Relaxed structures from a DFT study of B on In's site at the I2 stacking fault on (0001) in InN (P63mc)

They can include metastable forms and reference structures, such as a clean host or a free molecule. Learned potentials proposed many of the starting structures, and made any amorphous part.

A guest at one site (BIn95N96), relaxed in r2SCAN:
192
Lattice="10.6427 -6.1446 0 0 12.2892 0 -1.7738 -1.0241 22.9259" pbc="T T T"
In 8.87 -3.074 0.002
In 7.092 0.004 0
In 10.64 -0.003 0
In 5.317 3.071 0.006
In 8.872 3.073 0
In 3.548 6.142 0
In 7.096 6.15 0
In 1.772 9.221 0.002
In 5.316 9.219 0
N -0.005 -0.001 2.14
N 3.55 -0.001 2.143
N 1.772 3.078 2.143
N 5.31 -3.068 2.177
N 8.875 -3.076 2.181
N 7.086 0.008 2.177
N 5.312 3.069 2.184
N 8.877 3.076 2.177
N -0.003 6.136 2.177
N 3.548 6.136 2.177
N 7.101 6.153 2.177
N 1.772 9.227 2.181
In 1.772 1.025 2.816
In 8.886 -5.127 2.886
In 3.544 -2.028 2.887
In 7.094 -2.048 2.861
In 5.302 1.017 2.888
In 8.868 1.025 2.872
In 0.014 4.086 2.886
In 3.53 4.086 2.888
In 7.093 4.097 2.861
In 1.772 7.171 2.861
In 5.32 7.17 2.872
In 0.001 10.262 2.887
N 7.093 -2.047 5.032
N 1.772 1.025 4.952
N 8.867 1.025 5.049
N 7.095 4.098 5.032
N 1.772 7.169 5.031
N 5.32 7.17 5.049
N 8.913 -5.135 5.068
N 3.537 -2 5.069
N 5.275 1.009 5.069
N 0.035 4.066 5.068
N 3.51 4.066 5.069
N 0.007 10.289 5.068
In 5.306 -3.056 5.729
In 8.866 -3.071 5.724
In 7.074 0.005 5.73
In 5.321 3.074 5.724
In 8.881 3.088 5.729
In 0.004 6.127 5.729
In 3.54 6.127 5.73
In 7.113 6.15 5.729
In 1.772 9.217 5.724
In 0.08 0.048 5.818
In 3.464 0.048 5.818
In 1.772 2.979 5.817
N 8.86 -3.067 7.886
N 5.261 -3.023 7.898
N 7.022 0.028 7.898
N 5.328 3.078 7.886
N 8.927 3.122 7.898
N 0.011 6.071 7.898
N 3.534 6.07 7.898
N 7.166 6.173 7.898
N 1.773 9.209 7.886
N 0.391 0.227 8.025
N 3.153 0.228 8.024
N 1.773 2.62 8.024
In 9 -5.112 8.57
In 7.082 -2.04 8.577
In 3.474 -1.936 8.57
B 1.772 1.025 8.584
In 5.188 1.032 8.57
In 8.868 1.025 8.562
In 0.059 3.979 8.57
In 3.487 3.979 8.57
In 7.106 4.105 8.577
In 1.772 7.156 8.577
In 5.32 7.17 8.562
In 0.071 10.353 8.57
N 1.773 1.025 10.259
N 8.883 -5.131 10.732
N 7.104 -2.053 10.745
N 3.549 -2.028 10.731
N 5.305 1.013 10.731
N 8.868 1.025 10.731
N 0.017 4.09 10.731
N 3.529 4.09 10.731
N 7.084 4.092 10.745
N 1.773 7.181 10.745
N 5.32 7.17 10.731
N -0.004 10.261 10.732
In 1.773 -0.947 11.314
In 0.065 2.011 11.314
In 3.48 2.011 11.313
In 7.109 -4.108 11.428
In 5.33 -1.029 11.442
In 8.885 -1.03 11.427
In 7.079 2.037 11.427
In 1.773 5.132 11.442
In 5.302 5.115 11.427
In 8.858 5.116 11.443
In -0.005 8.212 11.428
In 3.55 8.212 11.427
N 1.773 -0.988 13.512
N 0.03 2.031 13.512
N 3.515 2.031 13.512
N 7.103 -4.104 13.604
N 5.327 -1.027 13.613
N 8.879 -1.027 13.603
N 7.085 2.04 13.603
N 1.773 5.128 13.613
N 5.308 5.118 13.603
N 8.861 5.117 13.614
N -0.004 8.205 13.604
N 3.55 8.205 13.603
In 5.331 -3.074 14.309
In 8.897 -3.088 14.268
In 0.003 0.003 14.277
In 3.543 0.003 14.278
In 7.102 -0.008 14.31
In 1.773 3.069 14.278
In 5.291 3.056 14.267
In 8.856 3.069 14.309
In 7.085 6.137 14.309
In 0.002 6.156 14.309
In 3.543 6.156 14.31
In 1.773 9.251 14.268
N 8.878 -3.077 16.448
N 5.309 3.067 16.447
N 1.773 9.229 16.448
N 5.323 -3.072 16.478
N 0.001 0.002 16.454
N 3.545 0.002 16.454
N 7.096 -0.002 16.479
N 1.773 3.071 16.454
N 8.863 3.071 16.479
N 0 6.148 16.478
N 3.545 6.149 16.479
N 7.09 6.142 16.479
In 7.101 -4.094 17.166
In 1.773 -1.019 17.167
In 5.318 -1.022 17.169
In 8.872 -1.03 17.168
In 0.003 2.047 17.167
In 3.543 2.047 17.168
In 7.084 2.049 17.168
In 1.772 5.118 17.169
In 5.315 5.113 17.168
In 8.87 5.123 17.166
In 0.003 8.199 17.166
In 3.543 8.2 17.168
N 7.094 -4.093 19.339
N 1.774 -1.023 19.34
N 5.32 -1.024 19.344
N 8.869 -1.024 19.343
N 3.547 2.05 19.34
N 7.088 2.049 19.343
N 0 2.051 19.34
N 1.772 5.121 19.344
N 5.317 5.117 19.343
N 8.868 5.122 19.34
N 0.001 8.193 19.339
N 3.546 8.195 19.343
In 5.321 -3.071 20.048
In 8.866 -3.071 20.044
In -0.001 0.001 20.039
In 3.548 0.003 20.044
In 7.094 0 20.046
In 1.775 3.074 20.044
In 8.867 3.07 20.037
In -0.001 6.146 20.048
In 3.546 6.146 20.046
In 7.091 6.146 20.037
In 1.772 9.217 20.044
In 5.318 3.072 20.055
N 5.32 -3.071 22.226
N 8.863 -3.071 22.215
N -0.001 0.001 22.211
N 3.549 0.005 22.215
N 7.094 0.001 22.223
N 1.777 3.074 22.215
N 5.319 3.073 22.231
N 8.868 3.068 22.21
N -0.001 6.146 22.227
N 3.546 6.146 22.223
N 7.09 6.149 22.21
N 1.771 9.214 22.215
In 1.776 -1.025 22.904
In -0.001 2.053 22.904
In 8.863 5.119 22.9

A guest at one site (BIn95N96), relaxed in r2SCAN:
192
Lattice="10.6427 -6.1446 0 0 12.2892 0 -1.7738 -1.0241 22.9259" pbc="T T T"
N 5.317 -3.071 2.141
N 8.869 -3.077 2.131
N -0.001 -0.001 2.142
N 3.544 -0.001 2.143
N 7.096 -0.001 2.145
N 1.772 3.069 2.143
N 5.322 3.072 2.141
N 8.874 3.073 2.136
N 0 6.139 2.141
N 3.547 6.145 2.145
N 7.099 6.148 2.136
N 1.77 9.218 2.131
In 8.869 -5.12 2.847
In 3.542 -2.051 2.842
In 7.095 -2.053 2.84
In 1.771 1.022 2.848
In 5.319 1.022 2.84
In 8.872 1.024 2.841
In -0.005 4.092 2.842
In 3.545 4.095 2.84
In 7.099 4.098 2.836
In 1.77 7.17 2.84
In 5.323 7.17 2.841
In 0.001 10.24 2.847
N 8.86 -5.127 5.018
N 3.53 -2.056 5.013
N 7.081 -2.061 5.016
N 1.76 1.016 5.018
N 5.307 1.013 5.011
N 8.865 1.016 5.015
N -0.015 4.084 5.013
N 3.532 4.089 5.011
N 7.09 4.093 5.01
N 1.756 7.163 5.016
N 5.313 7.168 5.015
N -0.01 10.235 5.018
In 5.3 -3.073 5.726
In 8.856 -3.081 5.726
In -0.013 -0.008 5.725
In 3.533 -0.01 5.718
In 7.086 -0.008 5.704
In 1.758 3.064 5.718
In 5.312 3.066 5.699
In 8.861 3.064 5.719
In -0.011 6.126 5.726
In 3.537 6.14 5.704
In 7.085 6.141 5.719
In 1.76 9.209 5.726
N 5.272 -3.065 7.904
N 8.841 -3.089 7.898
N -0.022 -0.013 7.897
N 3.521 -0.013 7.889
N 7.079 -0.011 7.872
N 1.75 3.055 7.889
N 5.304 3.062 7.865
N 8.857 3.055 7.892
N -0.018 6.098 7.904
N 3.53 6.135 7.872
N 7.074 6.142 7.892
N 1.746 9.2 7.898
In 8.851 -5.135 8.614
In 7.064 -2.054 8.583
In 3.494 -2.046 8.633
In 1.75 1.01 8.598
In 5.304 1.015 8.565
In 8.853 1 8.586
In -0.024 4.048 8.633
In 3.531 4.086 8.565
In 7.076 4.085 8.581
In 1.754 7.144 8.583
In 5.293 7.167 8.586
In -0.022 10.232 8.614
N 5.303 1.008 10.735
N 3.524 4.088 10.735
N 7.059 4.075 10.744
N 8.847 -5.142 10.79
N 7.048 -2.054 10.758
N 3.438 -2.017 10.834
N 1.761 1.016 10.772
N 8.854 0.977 10.764
N -0.028 3.986 10.834
N 1.746 7.13 10.758
N 5.273 7.179 10.764
N -0.03 10.232 10.79
In 3.545 2.046 11.438
In 7.078 2.026 11.449
In 5.294 5.116 11.449
In 7.065 -4.104 11.456
In 8.845 -1.077 11.478
In 5.27 -1.029 11.458
In 1.745 5.077 11.458
In 8.828 5.096 11.538
In -0.022 8.169 11.456
In 3.49 8.198 11.478
In 1.659 -0.972 11.585
In -0.011 1.922 11.585
N 7.079 -4.099 13.626
N 5.253 -1.032 13.633
N 7.08 1.979 13.62
N 3.567 2.059 13.607
N 1.734 5.065 13.633
N 5.254 5.141 13.62
N 8.818 5.091 13.649
N -0.01 8.179 13.626
N 8.88 -1.152 13.657
N 3.443 8.266 13.657
N 1.452 -0.711 13.846
N 0.111 1.613 13.846
In 5.292 -3.083 14.323
In 7.089 -0.065 14.319
In 3.516 0.043 14.343
In 1.795 3.023 14.343
In 5.341 3.083 14.302
In 8.845 3.084 14.279
In -0.024 6.124 14.323
In 7.094 6.117 14.279
In 3.489 6.171 14.319
In 8.923 -3.243 14.354
In 1.653 9.348 14.354
B 0.45 0.26 14.518
N 0.152 0.087 16.024
N 5.332 -3.06 16.487
N 8.895 -3.087 16.499
N 3.587 0.027 16.497
N 7.12 0.003 16.485
N 1.817 3.092 16.497
N 5.353 3.09 16.471
N 8.903 3.083 16.457
N 0.016 6.147 16.487
N 3.563 6.164 16.485
N 7.122 6.167 16.457
N 1.775 9.246 16.499
In 8.968 5.177 16.95
In 1.782 -0.978 17.103
In 0.044 2.031 17.103
In 7.102 -4.092 17.173
In 5.346 -1.015 17.185
In 8.889 -1.03 17.171
In 3.591 2.073 17.191
In 7.127 2.067 17.158
In 1.795 5.137 17.185
In 5.354 5.138 17.158
In 0.008 8.195 17.173
In 3.553 8.213 17.171
N 8.931 5.156 19.178
N 7.111 -4.085 19.337
N 1.778 -0.997 19.277
N 8.889 -1.02 19.34
N 0.026 2.037 19.277
N 7.118 2.063 19.329
N 5.346 5.132 19.329
N 0.018 8.2 19.337
N 3.562 8.207 19.34
N 5.34 -1.014 19.35
N 3.572 2.062 19.351
N 1.792 5.131 19.35
In 5.339 -3.066 20.039
In 8.897 -3.075 20.01
In 0.013 0.007 20.023
In 3.556 0.007 20.021
In 7.118 0.014 20.034
In 1.785 3.076 20.021
In 5.347 3.087 20.035
In 8.893 3.12 19.976
In 7.148 6.141 19.976
In 0.015 6.156 20.039
In 3.572 6.156 20.034
In 1.787 9.242 20.01
N 5.332 -3.069 22.207
N 8.885 -3.072 22.184
N 0.007 0.004 22.188
N 3.552 0.002 22.194
N 7.107 0.007 22.204
N 1.778 3.075 22.194
N 5.333 3.078 22.204
N 8.879 3.092 22.159
N 7.118 6.142 22.159
N 0.009 6.151 22.207
N 3.56 6.15 22.204
N 1.782 9.23 22.184
In 3.552 -4.088 22.895
In 7.11 -4.101 22.882
In -1.765 -1.02 22.899
In 1.78 -1.019 22.9
In 5.331 -1.018 22.898
In 0.008 2.05 22.9
In 3.556 2.053 22.893
In 7.115 2.059 22.888
In -1.764 5.119 22.895
In 1.784 5.125 22.898
In 5.342 5.131 22.888
In 0.003 8.207 22.882

A guest at one site (BIn95N96), relaxed in r2SCAN:
192
Lattice="10.6427 -6.1446 0 0 12.2892 0 -1.7738 -1.0241 22.9259" pbc="T T T"
N 5.321 -3.075 2.144
N 8.874 -3.076 2.135
N 0.004 -0.002 2.147
N 3.549 -0.001 2.148
N 7.093 -0.002 2.148
N 1.778 3.068 2.146
N 5.322 3.069 2.133
N 8.873 3.071 2.143
N 0.003 6.135 2.139
N 3.553 6.135 2.141
N 7.1 6.145 2.144
N 1.776 9.216 2.141
In 8.872 -5.121 2.848
In 7.098 -2.054 2.841
In 3.549 -2.05 2.847
In 8.872 1.022 2.837
In 0.002 4.09 2.848
In 7.096 4.095 2.838
In 1.777 7.165 2.835
In 5.324 7.167 2.846
In 0.003 10.239 2.847
In 1.776 1.021 2.853
In 5.322 1.026 2.85
In 3.553 4.09 2.85
N 8.872 -5.112 5.019
N 3.548 -2.034 5.017
N 7.094 -2.045 5.016
N 1.776 1.032 5.023
N 5.321 1.04 5.023
N 8.87 1.037 5.01
N 0.003 4.099 5.019
N 3.555 4.1 5.022
N 7.099 4.11 5.011
N 1.779 7.181 5.008
N 5.326 7.183 5.02
N 0.003 10.253 5.019
In 5.314 -3.057 5.729
In 8.868 -3.066 5.724
In 0.002 0.011 5.726
In 3.549 0.011 5.729
In 7.098 0.007 5.706
In 1.78 3.079 5.726
In 5.336 3.088 5.733
In 8.87 3.086 5.716
In 0.003 6.154 5.702
In 3.551 6.153 5.708
In 7.099 6.155 5.725
In 1.777 9.229 5.718
N 8.863 -3.057 7.896
N 5.294 -3.037 7.907
N 0.003 0.022 7.898
N 3.55 0.028 7.902
N 7.098 0.016 7.874
N 1.786 3.088 7.898
N 5.356 3.108 7.91
N 8.874 3.098 7.889
N 0.003 6.162 7.867
N 3.551 6.161 7.876
N 7.098 6.173 7.898
N 1.774 9.242 7.89
In 8.875 -5.102 8.616
In 3.521 -2.008 8.635
In 7.085 -2.026 8.59
In 1.773 1.043 8.617
In 5.335 1.049 8.586
In 8.873 1.04 8.567
In 0.003 4.116 8.584
In 3.563 4.119 8.591
In 7.128 4.138 8.635
In 1.776 7.185 8.569
In 5.314 7.194 8.585
In 0.003 10.264 8.599
N 8.867 1.045 10.737
N 0.003 4.134 10.747
N 1.781 7.189 10.738
N 8.879 -5.094 10.792
N 3.468 -1.973 10.837
N 7.064 -2.015 10.768
N 1.769 1.05 10.793
N 5.343 1.064 10.761
N 3.584 4.129 10.768
N 7.18 4.172 10.837
N 5.305 7.208 10.76
N 0.003 10.252 10.774
In 0.002 8.193 11.441
In 7.089 -4.07 11.458
In 5.29 -0.981 11.481
In 8.861 -1.002 11.452
In 0.002 2.092 11.539
In 3.559 2.074 11.459
In 7.12 2.091 11.461
In 1.787 5.142 11.452
In 5.358 5.164 11.481
In 3.529 8.235 11.461
In 1.673 -0.956 11.587
In 8.975 5.189 11.587
N 7.091 -4.085 13.628
N 8.82 -0.981 13.623
N 3.556 2.059 13.629
N 7.125 2.106 13.636
N 1.827 5.163 13.623
N 0.002 8.166 13.61
N 3.522 8.251 13.636
N 5.207 -0.975 13.659
N 0.002 2.103 13.651
N 5.44 5.17 13.66
N 1.344 -0.907 13.849
N 9.304 5.238 13.849
In 8.893 -3.062 14.282
In 5.318 -3.046 14.326
In 7.044 0.033 14.322
In 1.754 3.082 14.282
In 5.33 3.098 14.326
In 8.925 3.074 14.346
In 0.002 6.118 14.305
In 3.603 6.177 14.322
In 1.723 9.218 14.346
In 3.375 0.034 14.357
In 7.272 6.179 14.357
B 0.002 -0.524 14.52
N 0.002 -0.18 16.026
N 5.318 -3.093 16.49
N 8.864 -3.112 16.46
N 3.525 -0.02 16.502
N 7.088 -0.028 16.488
N 1.783 3.032 16.46
N 8.875 3.02 16.5
N 5.329 3.052 16.49
N 0.002 6.104 16.473
N 3.559 6.116 16.488
N 7.122 6.125 16.502
N 1.772 9.165 16.499
In 0.002 1.929 16.953
In 1.74 -1.058 17.105
In 8.908 5.086 17.105
In 7.096 -4.109 17.176
In 8.871 -1.066 17.162
In 5.309 -1.044 17.174
In 3.551 2.035 17.176
In 7.093 2.017 17.188
In 1.776 5.079 17.161
In 5.339 5.101 17.174
In 0.002 8.137 17.193
In 3.554 8.162 17.187
N 0.002 1.972 19.182
N 7.095 -4.121 19.34
N 8.873 -1.056 19.333
N 1.754 -1.045 19.279
N 5.318 -1.048 19.343
N 3.552 2.024 19.34
N 1.775 5.088 19.332
N 5.33 5.096 19.342
N 8.894 5.1 19.279
N 7.097 2.022 19.353
N 0.003 8.16 19.353
N 3.55 8.167 19.353
In 5.326 -3.096 20.042
In 8.901 -3.121 19.98
In 0.002 -0.02 20.026
In 3.534 -0.029 20.013
In 7.099 -0.032 20.037
In 1.747 3.023 19.979
In 5.321 3.049 20.042
In 8.874 3.057 20.022
In 0.003 6.11 20.038
In 3.548 6.113 20.036
In 7.113 6.116 20.013
In 1.774 9.201 20.023
N 5.326 -3.088 22.211
N 8.884 -3.097 22.163
N 0.002 -0.014 22.192
N 3.542 -0.019 22.187
N 7.098 -0.019 22.208
N 1.763 3.049 22.163
N 5.321 3.057 22.21
N 8.872 3.063 22.194
N 0.003 6.127 22.207
N 3.549 6.126 22.206
N 7.105 6.126 22.187
N 1.776 9.208 22.195
In 7.108 -4.112 22.885
In 1.775 -1.037 22.904
In 5.318 -1.036 22.9
In 0.003 2.033 22.903
In 3.539 2.033 22.884
In 7.1 2.034 22.897
In -1.77 5.093 22.89
In 1.777 5.093 22.892
In 5.329 5.109 22.899
In 0.002 8.18 22.894
In 3.547 8.178 22.899
In -1.77 11.252 22.904

A guest at one site (BIn95N96), relaxed in r2SCAN:
192
Lattice="10.6427 -6.1446 0 0 12.2892 0 -1.7738 -1.0241 22.9259" pbc="T T T"
N 5.318 -3.073 2.138
N 8.871 -3.076 2.134
N 0.001 -0.002 2.146
N 3.548 -0.001 2.146
N 7.094 0 2.143
N 1.775 3.069 2.146
N 5.322 3.07 2.133
N 8.873 3.071 2.139
N 0 6.138 2.138
N 3.549 6.14 2.143
N 7.098 6.145 2.139
N 1.774 9.216 2.134
In 8.87 -5.121 2.846
In 3.546 -2.051 2.843
In 7.095 -2.053 2.837
In 1.775 1.022 2.85
In 5.321 1.025 2.846
In 8.872 1.022 2.84
In -0.001 4.092 2.843
In 3.551 4.092 2.846
In 7.097 4.095 2.835
In 1.772 7.167 2.837
In 5.323 7.168 2.84
In 0.002 10.238 2.846
N 8.87 -5.122 5.019
N 7.093 -2.055 5.014
N 3.543 -2.048 5.015
N 1.774 1.022 5.022
N 5.32 1.027 5.019
N 8.875 1.021 5.015
N 0 4.088 5.015
N 3.552 4.09 5.019
N 7.101 4.097 5.01
N 1.769 7.167 5.014
N 5.324 7.171 5.015
N 0.001 10.239 5.019
In 5.314 -3.069 5.722
In 8.869 -3.075 5.722
In 0 -0.002 5.722
In 3.548 -0.002 5.723
In 7.097 -0.003 5.704
In 1.775 3.07 5.723
In 5.333 3.076 5.724
In 8.87 3.07 5.72
In 0.001 6.133 5.722
In 3.548 6.143 5.704
In 7.096 6.142 5.72
In 1.774 9.214 5.722
N 5.296 -3.059 7.899
N 8.864 -3.076 7.896
N 0.001 -0.002 7.895
N 3.55 0.004 7.897
N 7.096 -0.002 7.873
N 1.781 3.068 7.897
N 5.349 3.086 7.901
N 8.874 3.066 7.894
N 0.001 6.112 7.899
N 3.548 6.143 7.873
N 7.095 6.148 7.894
N 1.77 9.21 7.896
In 8.871 -5.124 8.603
In 3.522 -2.035 8.627
In 7.084 -2.045 8.582
In 1.773 1.021 8.604
In 5.333 1.029 8.581
In 8.871 1.009 8.581
In 0.001 4.064 8.627
In 3.56 4.1 8.581
In 7.123 4.11 8.627
In 1.773 7.154 8.582
In 5.312 7.174 8.581
In 0.001 10.24 8.603
N 8.863 -5.119 10.776
N 3.48 -2.011 10.824
N 7.068 -2.038 10.757
N 1.781 1.026 10.777
N 5.347 1.04 10.756
N 8.873 0.992 10.756
N 0.001 4.015 10.824
N 3.576 4.106 10.757
N 7.165 4.134 10.824
N 1.771 7.136 10.757
N 5.298 7.184 10.756
N 0.001 10.231 10.776
In 7.079 -4.089 11.447
In 3.565 2.056 11.447
In 0.001 8.171 11.447
In 8.865 -1.059 11.47
In 5.296 -1.007 11.47
In 7.126 2.059 11.47
In 1.779 5.086 11.47
In 5.348 5.138 11.47
In 3.518 8.203 11.47
In 1.696 -0.981 11.577
In 0.001 1.955 11.577
In 8.949 5.164 11.577
N 7.079 -4.089 13.615
N 8.875 -1.108 13.646
N 5.248 -0.99 13.646
N 3.565 2.055 13.615
N 7.164 2.092 13.646
N 1.769 5.036 13.646
N 5.396 5.155 13.646
N 0.001 8.171 13.615
N 3.48 8.236 13.646
N 1.385 -0.802 13.793
N 0 1.596 13.793
N 9.259 5.343 13.793
In 8.914 -3.2 14.325
In 5.3 -3.062 14.317
In 3.416 0.022 14.325
In 7.095 -0.002 14.317
In 1.729 2.944 14.325
In 5.343 3.082 14.317
In 8.956 3.172 14.325
In 0 6.117 14.317
In 3.548 6.142 14.317
In 7.227 6.166 14.325
In 1.688 9.316 14.325
B 0 -0.003 14.355
N 0 -0.002 16.022
N 5.315 -3.071 16.479
N 8.869 -3.091 16.48
N 3.534 0.006 16.48
N 7.096 -0.002 16.48
N 1.774 3.053 16.48
N 5.329 3.074 16.48
N 8.883 3.078 16.48
N 0 6.134 16.479
N 3.548 6.142 16.48
N 7.11 6.15 16.48
N 1.76 9.223 16.48
In 1.707 -0.988 17.057
In 0 1.968 17.057
In 8.937 5.157 17.057
In 7.086 -4.093 17.174
In 5.308 -1.02 17.162
In 8.87 -1.042 17.162
In 3.558 2.051 17.174
In 7.108 2.054 17.162
In 1.774 5.103 17.162
In 5.335 5.125 17.162
In 0.001 8.179 17.174
In 3.535 8.198 17.162
N 7.092 -4.097 19.338
N 1.747 -1.01 19.251
N 5.317 -1.024 19.332
N 8.87 -1.032 19.333
N 0.001 2.014 19.251
N 3.551 2.048 19.338
N 7.1 2.049 19.333
N 1.774 5.113 19.332
N 5.327 5.12 19.333
N 8.897 5.134 19.25
N 0.001 8.187 19.338
N 3.544 8.194 19.333
In 5.319 -3.073 20.031
In 8.886 -3.089 20
In 0 -0.002 20.031
In 3.528 -0.009 20.001
In 7.095 -0.002 20.027
In 1.758 3.056 20.001
In 5.325 3.072 20.031
In 8.874 3.091 20
In 0.001 6.139 20.031
In 3.548 6.142 20.027
In 7.116 6.135 20
In 1.77 9.236 20
N 5.322 -3.074 22.202
N 8.877 -3.08 22.179
N 0 -0.002 22.196
N 3.54 -0.007 22.179
N 7.095 -0.003 22.199
N 1.767 3.066 22.179
N 5.322 3.07 22.201
N 8.87 3.079 22.178
N 0.001 6.142 22.202
N 3.548 6.142 22.199
N 7.104 6.138 22.178
N 1.773 9.224 22.179
In 7.101 -4.102 22.883
In 1.775 -1.026 22.901
In 5.317 -1.023 22.893
In 8.869 -1.033 22.89
In 0.001 2.046 22.901
In 3.543 2.043 22.883
In 7.101 2.048 22.89
In 1.775 5.112 22.893
In 5.327 5.122 22.89
In 8.869 5.118 22.901
In 0 8.196 22.883
In 3.543 8.193 22.89

A guest at one site (BIn95N96), relaxed in r2SCAN:
192
Lattice="10.6427 -6.1446 0 0 12.2892 0 -1.7738 -1.0241 22.9259" pbc="T T T"
In 8.895 -3.088 0.036
In 7.124 0.008 0.001
In 8.906 3.099 0.029
In 3.569 6.166 0.001
In 7.137 6.164 0.029
In 1.772 9.248 0.036
N 0.07 0.041 2.133
N 3.586 0.014 2.144
N 1.805 3.099 2.144
N 5.352 -3.053 2.167
N 8.909 -3.132 2.229
N 7.146 -0.001 2.173
N 5.34 3.083 2.155
N 8.928 3.123 2.216
N 0.031 6.162 2.167
N 3.571 6.19 2.173
N 7.169 6.171 2.216
N 1.742 9.282 2.229
In 5.356 1.027 2.85
In 3.567 4.125 2.85
In 7.143 -2.058 2.873
In 3.574 -2.025 2.85
In 1.825 1.054 2.909
In 8.908 1.054 2.858
In 0.033 4.108 2.85
In 7.105 4.103 2.856
In 1.789 7.216 2.873
In 5.366 7.188 2.858
In 8.985 -5.181 2.978
In 0.005 10.372 2.978
N 7.197 -2.123 5.046
N 3.567 -2.041 5.015
N 5.394 1.004 5.014
N 1.841 1.063 5.016
N 8.918 1.077 5.027
N 0.016 4.11 5.015
N 7.072 4.084 5.015
N 3.566 4.17 5.014
N 5.391 7.185 5.027
N 1.759 7.295 5.046
N 9.188 -5.437 5.229
N -0.115 10.676 5.229
In 8.991 -3.2 5.732
In 5.349 -3.055 5.715
In 3.551 0.03 5.661
In 7.159 -0.028 5.702
In 1.801 3.061 5.661
In 5.299 3.06 5.694
In 8.847 3.118 5.729
In 7.123 6.103 5.729
In 0.028 6.16 5.715
In 3.555 6.214 5.702
In 1.724 9.387 5.732
B -0.456 -0.263 5.901
N -0.154 -0.089 7.405
N 3.519 -0.024 7.837
N 1.739 3.06 7.837
N 5.314 -3.083 7.879
N 8.874 -3.101 7.879
N 7.083 -0.022 7.868
N 5.285 3.051 7.863
N 8.823 3.052 7.882
N -0.013 6.144 7.879
N 3.522 6.145 7.868
N 7.054 6.116 7.882
N 1.751 9.236 7.879
In 1.675 0.967 8.331
In 8.859 -5.166 8.484
In 5.289 0.999 8.544
In 3.509 4.082 8.544
In -0.045 10.256 8.484
In 7.098 -2.069 8.561
In 3.543 -2.05 8.566
In 8.847 1.008 8.574
In -0.004 4.094 8.566
In 7.048 4.069 8.581
In 1.757 7.182 8.561
In 5.296 7.158 8.574
N 1.708 0.987 10.565
N 8.869 -5.152 10.664
N 3.538 -2.058 10.737
N 7.092 -2.064 10.736
N 5.293 1.004 10.721
N 8.848 1.02 10.745
N -0.014 4.093 10.737
N 3.515 4.083 10.721
N 7.063 4.078 10.748
N 1.758 7.174 10.736
N 5.307 7.153 10.745
N -0.027 10.258 10.664
In 7.098 -4.12 11.416
In 1.752 -1.023 11.389
In 5.314 -1.04 11.439
In 8.858 -1.03 11.447
In -0.01 2.029 11.389
In 3.484 2.012 11.362
In 7.061 2.028 11.443
In 1.756 5.123 11.439
In 5.287 5.102 11.443
In 8.844 5.107 11.422
In -0.019 8.208 11.416
In 3.537 8.187 11.447
N 7.098 -4.109 13.595
N 1.762 -1.023 13.573
N 5.318 -1.032 13.614
N 8.864 -1.026 13.619
N -0.006 2.038 13.573
N 3.518 2.032 13.555
N 7.078 2.039 13.617
N 1.764 5.122 13.614
N 5.304 5.111 13.617
N 8.859 5.115 13.597
N -0.01 8.202 13.595
N 3.543 8.19 13.619
In 5.324 -3.082 14.312
In 8.87 -3.08 14.304
In -0.007 -0.004 14.298
In 3.537 -0.006 14.297
In 7.088 -0.008 14.324
In 1.763 3.066 14.297
In 5.291 3.055 14.296
In 8.854 3.069 14.309
In 3.537 6.143 14.324
In 7.084 6.134 14.309
In -0.007 6.152 14.312
In 1.767 9.222 14.304
N 5.325 -3.073 16.484
N 8.872 -3.071 16.477
N 0.003 0.002 16.471
N 3.55 0.002 16.473
N 7.098 0 16.493
N 1.776 3.074 16.473
N 5.315 3.069 16.47
N 8.868 3.073 16.48
N 0.001 6.149 16.484
N 3.548 6.148 16.493
N 7.095 6.144 16.48
N 1.777 9.22 16.477
In 7.1 -4.096 17.181
In 1.777 -1.022 17.178
In 5.323 -1.025 17.185
In 8.874 -1.023 17.189
In 3.547 2.048 17.184
In 0.003 2.051 17.178
In 7.091 2.052 17.18
In 1.774 5.123 17.185
In 5.322 5.116 17.18
In 8.872 5.123 17.176
In 0.002 8.198 17.181
In 3.55 8.197 17.189
N 1.789 -1.021 19.349
N 0.01 2.061 19.349
N 8.881 5.128 19.346
N 7.108 -4.091 19.35
N 5.338 -1.021 19.358
N 8.882 -1.016 19.364
N 3.563 2.057 19.357
N 7.104 2.058 19.353
N 1.785 5.134 19.358
N 5.334 5.124 19.353
N 0.011 8.202 19.35
N 3.561 8.201 19.364
In 0.015 0.009 20.039
In 8.88 3.08 20.049
In 7.107 6.151 20.049
In 5.341 -3.068 20.064
In 8.876 -3.067 20.061
In 3.563 0.005 20.05
In 7.108 0.014 20.062
In 1.786 3.084 20.05
In 5.337 3.082 20.069
In 3.565 6.149 20.062
In 0.013 6.16 20.064
In 1.782 9.221 20.061
N 5.358 -3.07 22.241
N 8.876 -3.065 22.236
N 0.029 0.017 22.203
N 3.578 0.008 22.219
N 7.119 0.028 22.238
N 1.796 3.095 22.219
N 5.352 3.09 22.247
N 8.888 3.092 22.217
N 0.02 6.175 22.241
N 3.583 6.152 22.238
N 7.121 6.152 22.217
N 1.783 9.22 22.236
In 3.569 -4.082 22.923
In -1.74 -1.004 22.91
In 1.796 -1.009 22.915
In 0.024 2.06 22.915
In 3.567 2.06 22.913
In -1.751 5.133 22.923
